Relaxed surfaces of Ir3B3Ru2 (P3m1)

Miller indices refer to the conventional cell with roughly a = 2.8 Å, c = 13.0 Å. A slab's termination, or an adsorbate's site, needn't be the most stable one. Unless it was free, the lattice is the bulk crystal's, which may come from another functional.

A (0001) slab (3 B, 3 Ir and 2 Ru atoms), relaxed in r2SCAN with the first 2 atoms held:
8
Lattice="2.8146 0 0 -1.4073 2.4375 0 0 0 25.2634" pbc="T T F"
B 0 1.625 11.526
Ir 0 0 12.918
Ir 0 0 7.213
B 0 1.625 8.549
Ru 0 0 10.062
Ru 0 1.625 15.181
B 0 0 16.643
Ir 0 1.625 18.046

A (10-10) slab (15 B, 15 Ir and 10 Ru atoms), relaxed in r2SCAN with the first 16 atoms held:
40
Lattice="2.8146 0 0 0 13.2075 0 0 0 24.9825" pbc="T T F"
B 0 1.417 10.46
B 0 4.35 10.46
Ru 0 8.016 10.46
Ir 0 10.878 10.46
Ir 0 0.034 12.085
Ru 0 2.888 12.085
Ir 0 5.742 12.085
B 0 9.428 12.085
B 1.407 1.417 12.898
B 1.407 4.35 12.898
Ru 1.407 8.016 12.898
Ir 1.407 10.878 12.898
Ir 1.407 0.034 14.523
Ru 1.407 2.888 14.523
Ir 1.407 5.742 14.523
B 1.407 9.428 14.523
Ru 0 2.877 7.267
B 0 9.434 7.299
Ir 0 5.815 7.373
Ir 0 13.139 7.384
B 1.407 1.388 7.869
B 1.407 4.354 7.86
Ru 1.407 8.056 8.011
Ir 1.407 10.82 7.972
Ru 1.407 2.886 9.625
Ir 1.407 0.013 9.705
Ir 1.407 5.758 9.697
B 1.407 9.448 9.65
Ir 0 10.895 15.253
B 0 1.396 15.395
B 0 4.359 15.372
Ru 0 7.983 15.362
Ir 0 5.714 17.024
Ir 0 0.118 17.088
Ru 0 2.915 17.056
B 0 9.509 17.083
Ru 1.407 8.036 17.571
Ir 1.407 10.981 17.569
B 1.407 1.441 17.748
B 1.407 4.398 17.729

A (0001) slab with N added as an adsorbate (21 B, 21 Ir, 1 N and 14 Ru atoms), relaxed in r2SCAN with the first 28 atoms held:
57
Lattice="-1.4073 7.3125 0 -7.0365 2.4375 0 0 0 25.2634" pbc="T T F"
Ir 0 0 5.963
Ir -4.222 2.438 5.963
Ir -1.407 2.438 5.963
Ir -5.629 4.875 5.963
Ir -2.815 4.875 5.963
Ir -7.036 7.313 5.963
Ir -4.222 7.313 5.963
B -2.815 1.625 7.299
B -7.036 4.063 7.299
B -4.222 4.063 7.299
B -1.407 4.063 7.299
B -5.629 6.5 7.299
B -2.815 6.5 7.299
B -7.036 8.938 7.299
Ru 0 0 8.812
Ru -4.222 2.438 8.812
Ru -1.407 2.438 8.812
Ru -5.629 4.875 8.812
Ru -2.815 4.875 8.812
Ru -7.036 7.313 8.812
Ru -4.222 7.313 8.812
B -2.815 1.625 10.276
B -7.036 4.063 10.276
B -4.222 4.063 10.276
B -1.407 4.063 10.276
B -5.629 6.5 10.276
B -2.815 6.5 10.276
B -7.036 8.938 10.276
Ir -7.03 2.436 11.671
Ir -4.223 2.428 11.672
Ir -1.415 2.443 11.672
Ir -5.629 4.875 11.688
Ir -2.816 4.881 11.671
Ir -7.041 7.308 11.671
Ir -4.214 7.316 11.672
Ru -2.815 1.624 13.94
Ru -1.4 4.061 13.935
Ru -2.819 6.494 13.935
Ru -7.039 8.943 13.935
Ru -7.081 4.047 13.959
Ru -4.187 4.031 13.959
Ru -5.62 6.546 13.959
B -5.629 4.874 15.26
B -4.236 2.419 15.419
B -1.416 2.457 15.419
B -2.822 4.921 15.402
B -7.074 7.282 15.402
B -4.2 7.309 15.419
B -8.4 9.732 15.402
Ir -2.815 1.624 16.817
Ir -6.992 4.076 16.823
Ir -4.257 4.093 16.823
Ir -1.502 4.089 16.82
Ir -5.639 6.453 16.823
Ir -2.744 6.567 16.82
Ir -7.013 8.841 16.82
N -5.629 4.874 18.019

A (0001) slab with N added as an adsorbate (21 B, 21 Ir, 1 N and 14 Ru atoms), relaxed in r2SCAN with the first 28 atoms held:
57
Lattice="-1.4073 7.3125 0 -7.0365 2.4375 0 0 0 25.2634" pbc="T T F"
Ir 0 0 5.963
Ir -4.222 2.438 5.963
Ir -1.407 2.438 5.963
Ir -5.629 4.875 5.963
Ir -2.815 4.875 5.963
Ir -7.036 7.313 5.963
Ir -4.222 7.313 5.963
B -2.815 1.625 7.299
B -7.036 4.063 7.299
B -4.222 4.063 7.299
B -1.407 4.063 7.299
B -5.629 6.5 7.299
B -2.815 6.5 7.299
B -7.036 8.938 7.299
Ru 0 0 8.812
Ru -4.222 2.438 8.812
Ru -1.407 2.438 8.812
Ru -5.629 4.875 8.812
Ru -2.815 4.875 8.812
Ru -7.036 7.313 8.812
Ru -4.222 7.313 8.812
B -2.815 1.625 10.276
B -7.036 4.063 10.276
B -4.222 4.063 10.276
B -1.407 4.063 10.276
B -5.629 6.5 10.276
B -2.815 6.5 10.276
B -7.036 8.938 10.276
Ir -4.216 2.434 11.667
Ir -1.407 2.441 11.681
Ir -5.635 4.872 11.667
Ir -2.814 4.882 11.667
Ir -7.036 7.313 11.666
Ir -4.225 7.311 11.681
Ir -8.441 9.748 11.681
Ru -1.4 4.045 13.932
Ru -4.222 4.063 13.903
Ru -5.617 6.515 13.932
Ru -7.055 8.94 13.932
Ru -2.822 1.632 13.985
Ru -7.026 4.066 13.985
Ru -2.817 6.49 13.985
B -7.003 2.427 15.398
B -4.255 2.475 15.364
B -1.415 2.472 15.398
B -2.83 4.828 15.364
B -5.58 4.885 15.364
B -7.036 7.313 15.393
B -4.248 7.289 15.398
Ir -4.222 4.063 16.805
Ir -1.43 4.161 16.812
Ir -5.703 6.431 16.812
Ir -6.94 8.908 16.812
Ir -2.777 1.58 16.857
Ir -7.094 4.053 16.857
Ir -2.794 6.555 16.857
N -1.407 0.813 18.076

A (0001) slab with O added as an adsorbate (21 B, 21 Ir, 1 O and 14 Ru atoms), relaxed in r2SCAN with the first 28 atoms held:
57
Lattice="-1.4073 7.3125 0 -7.0365 2.4375 0 0 0 25.2634" pbc="T T F"
Ir -2.815 1.625 5.967
Ir -7.036 4.063 5.967
Ir -4.222 4.063 5.967
Ir -1.407 4.063 5.967
Ir -5.629 6.5 5.967
Ir -2.815 6.5 5.967
Ir -7.036 8.938 5.967
B 0 0 7.37
B -4.222 2.438 7.37
B -1.407 2.438 7.37
B -5.629 4.875 7.37
B -2.815 4.875 7.37
B -7.036 7.313 7.37
B -4.222 7.313 7.37
Ru -2.815 1.625 8.832
Ru -7.036 4.063 8.832
Ru -4.222 4.063 8.832
Ru -1.407 4.063 8.832
Ru -5.629 6.5 8.832
Ru -2.815 6.5 8.832
Ru -7.036 8.938 8.832
Ir 0 0 11.095
Ir -4.222 2.438 11.095
Ir -1.407 2.438 11.095
Ir -5.629 4.875 11.095
Ir -2.815 4.875 11.095
Ir -7.036 7.313 11.095
Ir -4.222 7.313 11.095
B -2.815 1.627 12.494
B -7.034 4.062 12.494
B -4.222 4.063 12.495
B -1.4 4.069 12.494
B -5.638 6.503 12.494
B -2.816 6.498 12.494
B -7.034 8.928 12.494
Ru -4.23 2.438 13.947
Ru -1.406 2.456 13.948
Ru -5.625 4.882 13.947
Ru -2.811 4.868 13.947
Ru -4.239 7.304 13.948
Ru -8.428 9.74 13.948
Ru -7.036 7.313 13.966
B -2.846 1.642 15.403
B -7.006 4.081 15.403
B -2.814 6.465 15.403
B -1.391 4.037 15.498
B -4.222 4.063 15.461
B -5.615 6.527 15.498
B -7.067 8.937 15.498
Ir -0.089 0.049 16.78
Ir -1.406 2.336 16.78
Ir -4.241 2.452 16.805
Ir -5.607 4.884 16.805
Ir -2.818 4.851 16.805
Ir -7.036 7.313 16.837
Ir -4.135 7.365 16.78
O -1.407 0.813 18.296

A (0001) slab with O added as an adsorbate (21 B, 21 Ir, 1 O and 14 Ru atoms), relaxed in r2SCAN with the first 28 atoms held:
57
Lattice="-1.4073 7.3125 0 -7.0365 2.4375 0 0 0 25.2634" pbc="T T F"
Ir -2.815 1.625 5.967
Ir -7.036 4.063 5.967
Ir -4.222 4.063 5.967
Ir -1.407 4.063 5.967
Ir -5.629 6.5 5.967
Ir -2.815 6.5 5.967
Ir -7.036 8.938 5.967
B 0 0 7.37
B -4.222 2.438 7.37
B -1.407 2.438 7.37
B -5.629 4.875 7.37
B -2.815 4.875 7.37
B -7.036 7.313 7.37
B -4.222 7.313 7.37
Ru -2.815 1.625 8.832
Ru -7.036 4.063 8.832
Ru -4.222 4.063 8.832
Ru -1.407 4.063 8.832
Ru -5.629 6.5 8.832
Ru -2.815 6.5 8.832
Ru -7.036 8.938 8.832
Ir 0 0 11.095
Ir -4.222 2.438 11.095
Ir -1.407 2.438 11.095
Ir -5.629 4.875 11.095
Ir -2.815 4.875 11.095
Ir -7.036 7.313 11.095
Ir -4.222 7.313 11.095
B -2.815 1.625 12.493
B -7.029 4.056 12.493
B -4.22 4.073 12.493
B -1.408 4.074 12.494
B -5.639 6.497 12.493
B -2.805 6.495 12.494
B -7.046 8.931 12.494
Ru -4.244 2.45 13.939
Ru -1.386 2.45 13.939
Ru -4.222 7.288 13.939
Ru -0.004 0.001 13.958
Ru -5.629 4.875 13.955
Ru -2.814 4.872 13.958
Ru -7.034 7.315 13.958
B -2.815 1.625 15.307
B -1.391 4.049 15.472
B -7.037 4.08 15.482
B -4.238 4.054 15.483
B -5.614 6.491 15.483
B -2.836 6.493 15.472
B -7.033 8.959 15.472
Ir -4.135 2.387 16.778
Ir -1.495 2.388 16.777
Ir -5.63 4.875 16.821
Ir -2.806 4.897 16.815
Ir -7.06 7.309 16.815
Ir -4.222 7.414 16.778
Ir -8.43 9.732 16.814
O -2.814 1.626 18.29

A (0001) slab with O added as an adsorbate (21 B, 21 Ir, 1 O and 14 Ru atoms), relaxed in r2SCAN with the first 28 atoms held:
57
Lattice="-1.4073 7.3125 0 -7.0365 2.4375 0 0 0 25.2634" pbc="T T F"
Ir 0 0 5.963
Ir -4.222 2.438 5.963
Ir -1.407 2.438 5.963
Ir -5.629 4.875 5.963
Ir -2.815 4.875 5.963
Ir -7.036 7.313 5.963
Ir -4.222 7.313 5.963
B -2.815 1.625 7.299
B -7.036 4.063 7.299
B -4.222 4.063 7.299
B -1.407 4.063 7.299
B -5.629 6.5 7.299
B -2.815 6.5 7.299
B -7.036 8.938 7.299
Ru 0 0 8.812
Ru -4.222 2.438 8.812
Ru -1.407 2.438 8.812
Ru -5.629 4.875 8.812
Ru -2.815 4.875 8.812
Ru -7.036 7.313 8.812
Ru -4.222 7.313 8.812
B -2.815 1.625 10.276
B -7.036 4.063 10.276
B -4.222 4.063 10.276
B -1.407 4.063 10.276
B -5.629 6.5 10.276
B -2.815 6.5 10.276
B -7.036 8.938 10.276
Ir -4.23 2.445 11.67
Ir -1.403 2.446 11.681
Ir -5.619 4.879 11.67
Ir -2.817 4.864 11.67
Ir -7.036 7.313 11.672
Ir -4.231 7.312 11.681
Ir -8.439 9.743 11.681
Ru -4.222 4.063 13.935
Ru -1.413 4.08 13.926
Ru -5.641 6.486 13.926
Ru -7.019 8.934 13.926
Ru -2.843 1.648 13.953
Ru -7.002 4.076 13.953
Ru -2.821 6.464 13.953
B -1.411 2.461 15.346
B -4.24 7.298 15.346
B -8.422 9.741 15.346
B -4.206 2.459 15.439
B -5.618 4.851 15.439
B -2.841 4.878 15.439
B -7.036 7.313 15.401
Ir -2.734 1.57 16.778
Ir -7.124 4.021 16.778
Ir -4.222 4.063 16.841
Ir -1.407 4.087 16.798
Ir -5.651 6.488 16.798
Ir -2.807 6.597 16.778
Ir -7.015 8.925 16.798
O -1.407 0.813 18.272
